Relaxed crystal structures

NaLu2F7 (R-3m), relaxed in r2SCAN:
{"group": "R-3m", "cell": {"a": 3.858, "c": 31.385}, "sites": [["Na", "3a", 0, 0, 0], ["Lu", "6c", 0, 0, 0.4316], ["F", "3b", 0, 0, 0.5], ["F", "6c", 0, 0, 0.0818], ["F", "6c", 0, 0, 0.2202], ["F", "6c", 0, 0, 0.3648]]}

NaLu2F7 (Cmm2), relaxed in r2SCAN:
{"group": "Cmm2", "cell": {"a": 6.883, "b": 11.313, "c": 4.272}, "sites": [["Na", "2a", 0, 0, 0], ["Lu", "4e", 0, 0.3091, 0.139], ["F", "2b", 0, 0.5, 0.1315], ["F", "4e", 0, 0.3009, 0.6382], ["F", "8f", 0.1883, 0.1479, 0.1322]]}

YN (Fm-3m), relaxed in HSEsol:
{"group": "Fm-3m", "cell": {"a": 4.85}, "sites": [["Y", "4a", 0, 0, 0], ["N", "4b", 0.5, 0.5, 0.5]]}
